Relaxed structures: Im-3m Ta(110) on R-3c FeBO3(10-11)

6 cells of Ta(110) on 2 of FeBO3(10-11), with [1-10] along [1-210]; the film is strained by +0.7% and −1.0% in the plane and +0.1% along its normal. The learned potential PET-MAD placed the film on the substrate, for up to three pairs of terminations. DFT then relaxed up to 6 Å on each side of the interface, with the rest of the substrate held and the rest of the film rigid, and the same atoms of each slab alone.

The interface (18 B, 18 Fe, 54 O and 30 Ta atoms), relaxed in r2SCAN+rVV10:
120
Lattice="4.6139 0 0 0 9.9488 0 0 0 43.2" pbc="T T F"
O 3.034 3.525 7.494
O 0.846 1.069 7.932
Fe 4.577 2.695 8.029
O 3.377 9.791 8.354
B 2.388 4.118 8.531
O 0.989 4.207 8.506
B 0.042 0.102 8.621
O 1.51 6.727 9.38
Fe 2.294 0.663 9.613
O 3.786 2.031 9.623
O 3.058 4.554 9.684
Fe 0.046 5.666 9.728
O 0.727 9.524 9.724
B 2.218 7.149 10.443
O 3.618 7.212 10.415
O 1.348 2.278 10.553
B 4.589 2.276 10.686
O 0.692 4.852 11.338
O 3.011 9.879 11.301
Fe 4.599 8.665 11.41
Fe 2.308 3.722 11.523
O 1.585 7.507 11.65
O 3.922 2.602 11.828
B 2.301 0.241 12.45
O 0.922 0.265 12.424
O 3.227 5.248 12.425
B 4.606 5.213 12.472
O 1.617 2.956 13.215
O 3.925 7.931 13.215
Fe 0 1.765 13.403
Fe 2.307 6.739 13.403
O 2.996 0.573 13.591
O 0.689 5.548 13.591
B 2.307 3.276 14.365
O 3.686 3.276 14.365
B 0 8.25 14.365
O 1.379 8.25 14.365
O 0.689 1.004 15.14
O 2.996 5.978 15.14
Fe 0 4.787 15.328
Fe 2.307 9.761 15.328
O 1.617 3.596 15.516
O 3.925 8.57 15.516
B 0 1.324 16.29
O 3.235 1.324 16.29
O 0.928 6.298 16.29
B 2.307 6.298 16.29
O 3.925 4.026 17.064
O 1.617 9 17.064
Fe 2.307 2.835 17.253
Fe 0 7.809 17.253
O 0.689 1.643 17.441
O 2.996 6.618 17.441
B 0 4.346 18.215
O 1.379 4.346 18.215
B 2.307 9.32 18.215
O 3.686 9.32 18.215
O 2.996 2.074 18.989
O 0.689 7.048 18.989
Fe 0 0.882 19.177
Fe 2.307 5.857 19.177
O 3.925 4.665 19.366
O 1.617 9.64 19.366
B 2.315 2.398 20.137
B 4.613 7.369 20.136
O 0.94 2.359 20.162
O 3.238 7.344 20.161
O 1.597 5.097 20.91
O 3.894 0.134 20.998
Fe 4.608 3.891 21.077
Fe 2.293 8.892 21.081
O 3.002 2.75 21.277
O 0.69 7.709 21.271
B 2.26 5.402 22.059
O 1.319 0.335 22.207
B 4.548 0.41 22.197
O 3.632 5.329 22.193
O 0.737 3.09 22.849
O 2.996 8.114 22.846
Fe 2.336 1.838 22.939
Fe 0.051 6.99 23.012
O 1.572 5.751 23.209
O 3.874 0.793 23.325
B 0.063 3.233 23.981
B 2.331 8.327 23.981
O 3.313 3.329 24.181
O 0.991 8.3 24.241
Fe 3.007 5.301 24.459
O 0.739 3.349 25.227
O 3.05 8.493 25.201
Ta 3.477 0.22 26.412
Ta 1.126 5.173 26.428
Ta 1.165 8.538 26.386
Ta 3.47 3.507 26.458
Ta 3.452 6.803 26.497
Ta 1.2 1.785 26.55
Ta 1.191 6.813 28.746
Ta 1.21 0.175 28.805
Ta 3.517 1.827 28.76
Ta 1.206 3.503 28.753
Ta 3.5 5.152 28.786
Ta 3.514 8.495 28.75
Ta 3.552 0.176 31.059
Ta 1.245 1.835 31.059
Ta 3.552 3.493 31.059
Ta 1.245 5.151 31.059
Ta 3.552 6.809 31.059
Ta 1.245 8.467 31.059
Ta 1.246 0.176 33.424
Ta 3.553 1.834 33.424
Ta 1.246 3.492 33.424
Ta 3.553 5.15 33.424
Ta 1.246 6.808 33.424
Ta 3.553 8.466 33.424
Ta 3.558 0.174 35.63
Ta 1.252 1.833 35.63
Ta 3.558 3.491 35.63
Ta 1.252 5.149 35.63
Ta 3.558 6.807 35.63
Ta 1.252 8.465 35.63

The slab of R-3c FeBO3(10-11) alone (18 B, 18 Fe and 54 O atoms), relaxed in r2SCAN+rVV10:
90
Lattice="4.6139 0 0 0 9.9488 0 0 0 30.72" pbc="T T F"
O 3.034 3.525 6.564
O 0.846 1.069 7.002
Fe 4.577 2.695 7.098
O 3.377 9.791 7.424
B 2.388 4.118 7.6
O 0.989 4.207 7.576
B 0.042 0.102 7.69
O 1.51 6.727 8.45
Fe 2.294 0.663 8.682
O 3.786 2.031 8.693
O 3.058 4.554 8.754
Fe 0.046 5.666 8.798
O 0.727 9.524 8.794
B 2.218 7.149 9.513
O 3.618 7.212 9.485
O 1.348 2.278 9.623
B 4.589 2.276 9.756
O 0.692 4.852 10.408
O 3.011 9.879 10.37
Fe 4.599 8.665 10.48
Fe 2.308 3.722 10.593
O 1.585 7.507 10.72
O 3.922 2.602 10.898
B 2.301 0.241 11.52
O 0.922 0.265 11.493
O 3.227 5.248 11.495
B 4.606 5.213 11.541
O 1.617 2.956 12.284
O 3.925 7.931 12.284
Fe 0 1.765 12.472
Fe 2.307 6.739 12.472
O 2.996 0.573 12.661
O 0.689 5.548 12.661
B 2.307 3.276 13.435
O 3.686 3.276 13.435
B 0 8.25 13.435
O 1.379 8.25 13.435
O 0.689 1.004 14.209
O 2.996 5.978 14.209
Fe 0 4.787 14.397
Fe 2.307 9.761 14.397
O 1.617 3.596 14.585
O 3.925 8.57 14.585
B 0 1.324 15.36
O 3.235 1.324 15.36
O 0.928 6.298 15.36
B 2.307 6.298 15.36
O 3.925 4.026 16.134
O 1.617 9 16.134
Fe 2.307 2.835 16.322
Fe 0 7.809 16.322
O 0.689 1.643 16.51
O 2.996 6.618 16.51
B 0 4.346 17.285
O 1.379 4.346 17.285
B 2.307 9.32 17.285
O 3.686 9.32 17.285
O 2.996 2.074 18.059
O 0.689 7.048 18.059
Fe 0 0.882 18.247
Fe 2.307 5.857 18.247
O 3.925 4.665 18.435
O 1.617 9.64 18.435
O 0.931 2.372 19.233
B 2.302 2.393 19.191
B 0.001 7.367 19.217
O 3.239 7.357 19.229
O 1.621 5.027 19.876
O 3.917 0.114 20.016
Fe 0.01 3.892 20.178
Fe 2.302 8.897 20.243
O 2.998 2.734 20.336
O 0.698 7.671 20.37
B 2.284 5.347 21.024
B 4.549 0.454 21.218
O 3.646 5.34 21.152
O 1.324 0.404 21.259
O 3.03 8.1 21.94
Fe 2.359 1.943 21.986
O 0.703 3.077 22.006
O 1.491 5.603 22.104
Fe 4.603 6.959 22.13
O 3.828 0.853 22.286
B 0.037 3.506 23.146
B 2.376 7.595 23.062
O 3.255 3.374 23.199
O 1.093 7.872 23.331
Fe 2.294 4.937 23.729
O 3.159 6.631 23.738
O 0.663 4.144 24.171

The strained slab of Im-3m Ta(110) alone (30 Ta atoms), relaxed in r2SCAN+rVV10:
30
Lattice="4.6139 0 0 0 9.9488 0 0 0 22.4" pbc="T T F"
Ta 3.443 0.175 6.679
Ta 1.136 1.833 6.679
Ta 3.443 3.491 6.679
Ta 1.136 5.15 6.679
Ta 3.443 6.807 6.679
Ta 1.136 8.466 6.679
Ta 1.136 0.175 8.9
Ta 3.443 1.833 8.9
Ta 1.136 3.491 8.9
Ta 3.443 5.149 8.9
Ta 1.136 6.808 8.9
Ta 3.443 8.466 8.9
Ta 3.444 0.175 11.201
Ta 1.137 1.833 11.201
Ta 3.444 3.491 11.201
Ta 1.137 5.149 11.201
Ta 3.444 6.808 11.201
Ta 1.137 8.466 11.201
Ta 1.139 0.174 13.566
Ta 3.446 1.832 13.566
Ta 1.139 3.49 13.566
Ta 3.446 5.149 13.566
Ta 1.139 6.807 13.566
Ta 3.446 8.465 13.566
Ta 3.451 0.173 15.773
Ta 1.144 1.831 15.773
Ta 3.451 3.489 15.773
Ta 1.144 5.148 15.773
Ta 3.451 6.806 15.773
Ta 1.144 8.464 15.773
